Relaxed surfaces of InHfCr2K2Se8 (C2/m)

Miller indices refer to the conventional cell with roughly a = 16.8 Å, b = 7.6 Å, c = 6.4 Å, beta = 106.2°. A slab's termination, or an adsorbate's site, needn't be the most stable one. Unless it was free, the lattice is the bulk crystal's, which may come from another functional.

A (100) slab with H added as an adsorbate (8 Cr, 1 H, 4 Hf, 4 In, 8 K and 32 Se atoms, net moment 0.1 μB), relaxed in r2SCAN with the first 28 atoms held:
57
Lattice="7.544 0 0 0 12.8717 0 0 0 31.5735" pbc="T T F"
K 0 6.374 6.867
K 0 12.81 6.867
Se 1.978 1.202 8.941
Se 5.566 1.202 8.941
Se 1.978 7.638 8.941
Se 5.566 7.638 8.941
Se 3.772 4.229 8.993
Se 3.772 10.665 8.993
Se 0 4.16 9.073
Se 0 10.596 9.073
In 0 0.029 10.514
Cr 1.919 3.224 10.492
Cr 5.625 3.224 10.492
Hf 3.772 6.399 10.487
In 0 6.465 10.514
Cr 1.919 9.66 10.492
Cr 5.625 9.66 10.492
Hf 3.772 12.834 10.487
Se 0 2.3 11.925
Se 0 8.736 11.925
Se 3.772 2.182 11.953
Se 3.772 8.618 11.953
Se 1.947 5.255 12.052
Se 5.597 5.255 12.052
Se 1.947 11.691 12.052
Se 5.597 11.691 12.052
K 0 0.173 14.46
K 0 6.609 14.46
K 3.772 4.084 14.622
K 3.772 10.462 14.589
Se 1.834 11.883 16.961
Se 5.71 11.883 16.961
Se 0 2.081 17.126
Se 1.834 5.443 17.054
Se 5.71 5.443 17.054
Se 3.772 1.97 17.153
Se 0 8.484 17.187
Se 3.772 8.43 17.272
Hf 0 10.812 18.446
In 3.772 10.762 18.473
Cr 1.854 1.045 18.577
Cr 5.69 1.045 18.577
In 3.772 4.22 18.587
Hf 0 4.285 18.599
Cr 1.85 7.432 18.645
Cr 5.694 7.432 18.645
Se 3.772 0.066 19.989
Se 1.794 3.031 20.145
Se 5.75 3.031 20.145
Se 0 6.422 20.127
Se 3.772 6.505 20.061
Se 0 12.869 20.058
Se 1.755 9.48 20.196
Se 5.789 9.48 20.196
H 0 9.532 20.429
K 3.772 4.278 22.226
K 3.772 10.779 22.235

A (100) slab with H added as an adsorbate (8 Cr, 1 H, 4 Hf, 4 In, 8 K and 32 Se atoms, net moment 0.1 μB), relaxed in r2SCAN with the first 28 atoms held:
57
Lattice="7.544 0 0 0 12.8717 0 0 0 31.5735" pbc="T T F"
K 0 6.374 6.867
K 0 12.81 6.867
Se 1.978 1.202 8.941
Se 5.566 1.202 8.941
Se 1.978 7.638 8.941
Se 5.566 7.638 8.941
Se 3.772 4.229 8.993
Se 3.772 10.665 8.993
Se 0 4.16 9.073
Se 0 10.596 9.073
In 0 0.029 10.514
Cr 1.919 3.224 10.492
Cr 5.625 3.224 10.492
Hf 3.772 6.399 10.487
In 0 6.465 10.514
Cr 1.919 9.66 10.492
Cr 5.625 9.66 10.492
Hf 3.772 12.834 10.487
Se 0 2.3 11.925
Se 0 8.736 11.925
Se 3.772 2.182 11.953
Se 3.772 8.618 11.953
Se 1.947 5.255 12.052
Se 5.597 5.255 12.052
Se 1.947 11.691 12.052
Se 5.597 11.691 12.052
K 0 0.173 14.46
K 0 6.609 14.46
K 3.772 4.14 14.631
K 3.772 10.584 14.598
Se 0 2.031 17.033
Se 1.838 11.921 17.032
Se 5.707 11.921 17.032
Se 1.799 5.522 17.082
Se 5.744 5.521 17.08
Se 3.772 8.507 17.135
Se 0.001 8.587 17.144
Se 3.772 2.018 17.151
Hf 7.543 4.088 18.479
In 3.772 4.312 18.539
Cr 1.874 1.078 18.585
Cr 5.67 1.078 18.585
Cr 1.928 7.622 18.578
Cr 5.617 7.621 18.576
Hf 0 10.818 18.601
In 3.772 10.763 18.59
Se 0 6.522 19.855
Se 3.772 0.195 20.02
Se 3.773 6.619 20.025
Se 0 0.101 20.088
Se 1.799 3.134 20.126
Se 5.744 3.134 20.127
Se 1.808 9.597 20.161
Se 5.737 9.596 20.16
H 7.539 6.663 21.32
K 3.771 4.334 22.18
K 3.773 10.876 22.216

A (100) slab with H added as an adsorbate (8 Cr, 1 H, 4 Hf, 4 In, 8 K and 32 Se atoms, net moment 0.1 μB), relaxed in r2SCAN with the first 28 atoms held:
57
Lattice="7.544 0 0 0 12.8717 0 0 0 31.5735" pbc="T T F"
K 0 6.374 6.867
K 0 12.81 6.867
Se 1.978 1.202 8.941
Se 5.566 1.202 8.941
Se 1.978 7.638 8.941
Se 5.566 7.638 8.941
Se 3.772 4.229 8.993
Se 3.772 10.665 8.993
Se 0 4.16 9.073
Se 0 10.596 9.073
In 0 0.029 10.514
Cr 1.919 3.224 10.492
Cr 5.625 3.224 10.492
Hf 3.772 6.399 10.487
In 0 6.465 10.514
Cr 1.919 9.66 10.492
Cr 5.625 9.66 10.492
Hf 3.772 12.834 10.487
Se 0 2.3 11.925
Se 0 8.736 11.925
Se 3.772 2.182 11.953
Se 3.772 8.618 11.953
Se 1.947 5.255 12.052
Se 5.597 5.255 12.052
Se 1.947 11.691 12.052
Se 5.597 11.691 12.052
K 0 0.173 14.46
K 0 6.609 14.46
K 3.769 4.137 14.624
K 3.773 10.546 14.614
Se 0 2.058 17.012
Se 1.837 11.925 17.018
Se 5.709 11.925 17.018
Se 3.77 2.025 17.138
Se 1.814 5.535 17.075
Se 5.728 5.531 17.069
Se 3.776 8.471 17.182
Se 0.002 8.56 17.168
Hf 7.54 4.142 18.387
Cr 1.869 1.084 18.568
Cr 5.673 1.085 18.567
In 3.77 4.297 18.554
Cr 1.895 7.573 18.623
Cr 5.651 7.565 18.618
Hf 0.002 10.809 18.586
In 3.775 10.758 18.567
Se 3.772 0.199 20.002
Se 3.773 6.59 20.04
Se 7.542 0.103 20.065
Se 1.771 3.149 20.097
Se 5.769 3.151 20.095
Se 0.009 6.754 20.249
Se 1.816 9.608 20.153
Se 5.737 9.597 20.152
H 0.071 5.26 20.39
K 3.774 4.313 22.187
K 3.782 10.872 22.22

A (100) slab with OH added as an adsorbate (8 Cr, 1 H, 4 Hf, 4 In, 8 K, 1 O and 32 Se atoms, net moment 0.1 μB), relaxed in r2SCAN with the first 28 atoms held:
58
Lattice="7.544 0 0 0 12.8717 0 0 0 31.5735" pbc="T T F"
K 0 6.374 6.867
K 0 12.81 6.867
Se 1.978 1.202 8.941
Se 5.566 1.202 8.941
Se 1.978 7.638 8.941
Se 5.566 7.638 8.941
Se 3.772 4.229 8.993
Se 3.772 10.665 8.993
Se 0 4.16 9.073
Se 0 10.596 9.073
In 0 0.029 10.514
Cr 1.919 3.224 10.492
Cr 5.625 3.224 10.492
Hf 3.772 6.399 10.487
In 0 6.465 10.514
Cr 1.919 9.66 10.492
Cr 5.625 9.66 10.492
Hf 3.772 12.834 10.487
Se 0 2.3 11.925
Se 0 8.736 11.925
Se 3.772 2.182 11.953
Se 3.772 8.618 11.953
Se 1.947 5.255 12.052
Se 5.597 5.255 12.052
Se 1.947 11.691 12.052
Se 5.597 11.691 12.052
K 0 0.173 14.46
K 0 6.609 14.46
K 3.78 4.106 14.59
K 3.784 10.547 14.587
Se 3.789 1.827 17.014
Se 1.846 5.429 17.029
Se 1.845 11.849 16.999
Se 5.758 11.855 16.994
Se 0.016 2.1 17.107
Se 5.634 5.468 17.146
Se 3.828 8.439 17.124
Se 0.03 8.544 17.08
Cr 1.868 1.013 18.544
Cr 5.711 1.022 18.546
In 3.747 3.963 18.465
Cr 1.849 7.533 18.498
In 3.813 10.694 18.545
Hf 0.022 4.303 18.596
Cr 5.797 7.586 18.569
Hf 0.024 10.782 18.58
Se 3.805 6.562 19.775
Se 3.79 0.103 19.975
Se 0.02 0.052 20.064
Se 1.823 3.057 20.127
Se 5.736 3.066 20.109
Se 0.068 6.508 20.058
Se 1.842 9.502 20.114
Se 5.792 9.539 20.137
H 2.735 7.574 21.523
O 3.489 6.959 21.596
K 3.795 4.413 22.182
K 3.826 10.791 22.203

A (100) slab (8 Cr, 4 Hf, 4 In, 8 K and 32 Se atoms), relaxed in r2SCAN with the first 28 atoms held:
56
Lattice="7.544 0 0 0 12.8717 0 0 0 31.5735" pbc="T T F"
K 0 6.374 6.867
K 0 12.81 6.867
Se 1.978 1.202 8.941
Se 5.566 1.202 8.941
Se 1.978 7.638 8.941
Se 5.566 7.638 8.941
Se 3.772 4.229 8.993
Se 3.772 10.665 8.993
Se 0 4.16 9.073
Se 0 10.596 9.073
In 0 0.029 10.514
Cr 1.919 3.224 10.492
Cr 5.625 3.224 10.492
Hf 3.772 6.399 10.487
In 0 6.465 10.514
Cr 1.919 9.66 10.492
Cr 5.625 9.66 10.492
Hf 3.772 12.834 10.487
Se 0 2.3 11.925
Se 0 8.736 11.925
Se 3.772 2.182 11.953
Se 3.772 8.618 11.953
Se 1.947 5.255 12.052
Se 5.597 5.255 12.052
Se 1.947 11.691 12.052
Se 5.597 11.691 12.052
K 0 0.173 14.46
K 0 6.609 14.46
K 3.775 4.092 14.612
K 3.771 10.527 14.612
Se 1.831 5.451 17.017
Se 5.717 5.451 17.018
Se 1.829 11.885 17.019
Se 5.719 11.884 17.02
Se 3.774 1.967 17.146
Se 0.002 2.084 17.116
Se 3.775 8.404 17.148
Se 0.002 8.523 17.118
Cr 1.856 1.047 18.58
Cr 5.692 1.047 18.58
In 3.774 4.238 18.559
Hf 0.002 4.313 18.571
Cr 1.856 7.483 18.58
Cr 5.694 7.483 18.581
Hf 0.003 10.748 18.579
In 3.775 10.674 18.56
Se 3.773 0.11 19.999
Se 3.775 6.545 19.998
Se 0.002 0.044 20.078
Se 1.791 3.069 20.128
Se 5.757 3.069 20.129
Se 0.003 6.476 20.076
Se 1.793 9.503 20.132
Se 5.757 9.504 20.132
K 3.773 4.327 22.202
K 3.778 10.768 22.205
